Relaxed structures: Fm-3m Pt(111) on P63/mmc Zr2InN(0001)

4 cells of Pt(111) on 3 of Zr2InN(0001), with [1-10] along [1-100]; the film is strained by +2.2% and +2.2% in the plane and −2.7% along its normal. The learned potential PET-MAD placed the film on the substrate, for up to three pairs of terminations. DFT then relaxed up to 6 Å on each side of the interface, with the rest of the substrate held and the rest of the film rigid, and the same atoms of each slab alone.

The interface (In6N6Pt24Zr12), relaxed in r2SCAN+rVV10:
48
Lattice="0 5.6905 0 -4.9281 -2.8452 0 0 0 40.32" pbc="T T F"
In -3.29 1.886 7.258
In -0.005 1.886 7.258
In -1.647 4.731 7.258
Zr -3.288 -1.897 9.752
Zr -1.645 0.948 9.752
Zr -0.003 3.793 9.752
N -3.286 0 10.974
N 0 0 10.974
N -1.643 2.845 10.974
Zr -1.643 -0.948 12.245
Zr -3.285 1.897 12.245
Zr 0 1.897 12.245
In -3.285 -1.897 14.713
In -1.643 0.948 14.713
In 0 3.794 14.713
Zr -3.287 1.875 17.173
Zr -0.011 1.857 17.183
Zr -1.631 4.702 17.184
N -3.283 -0.043 18.354
N -1.638 2.807 18.453
N -0.003 5.654 18.456
Zr -4.877 0.894 19.693
Zr -1.694 0.901 19.69
Zr -3.288 3.769 19.7
Pt -3.288 -0.214 21.875
Pt -3.254 2.438 21.921
Pt -0.619 1.182 21.972
Pt -0.97 4.063 21.985
Pt -2.431 1.093 24.234
Pt -0.016 2.59 24.242
Pt -2.542 3.945 24.246
Pt -0.011 5.37 24.242
Pt -4.149 -1.738 26.464
Pt -1.666 -0.336 26.463
Pt -4.114 1.108 26.462
Pt -1.666 2.526 26.46
Pt -3.301 -0.309 28.641
Pt -0.837 1.113 28.641
Pt -3.301 2.536 28.641
Pt -0.837 3.959 28.641
Pt -2.478 1.116 30.826
Pt -0.013 2.538 30.826
Pt -2.478 3.961 30.826
Pt -0.013 5.383 30.826
Pt -4.117 -1.726 33.051
Pt -1.653 -0.303 33.051
Pt -4.117 1.12 33.051
Pt -1.653 2.542 33.051

The strained slab of Fm-3m Pt(111) alone (Pt24), relaxed in r2SCAN+rVV10:
24
Lattice="0 5.6905 0 -4.9281 -2.8452 0 0 0 25.6" pbc="T T F"
Pt -3.328 -0.399 7.318
Pt -0.864 1.024 7.318
Pt -3.328 2.446 7.318
Pt -0.864 3.869 7.318
Pt -2.507 1.021 9.545
Pt -0.043 2.444 9.545
Pt -2.507 3.867 9.545
Pt -0.043 5.289 9.545
Pt -4.137 -1.804 11.721
Pt -1.673 -0.382 11.721
Pt -4.137 1.041 11.721
Pt -1.673 2.464 11.721
Pt -3.313 -0.377 13.892
Pt -0.849 1.046 13.892
Pt -3.313 2.468 13.892
Pt -0.849 3.891 13.892
Pt -2.49 1.048 16.078
Pt -0.026 2.471 16.078
Pt -2.49 3.893 16.078
Pt -0.026 5.316 16.078
Pt -4.129 -1.793 18.302
Pt -1.665 -0.37 18.302
Pt -4.129 1.052 18.302
Pt -1.665 2.475 18.302
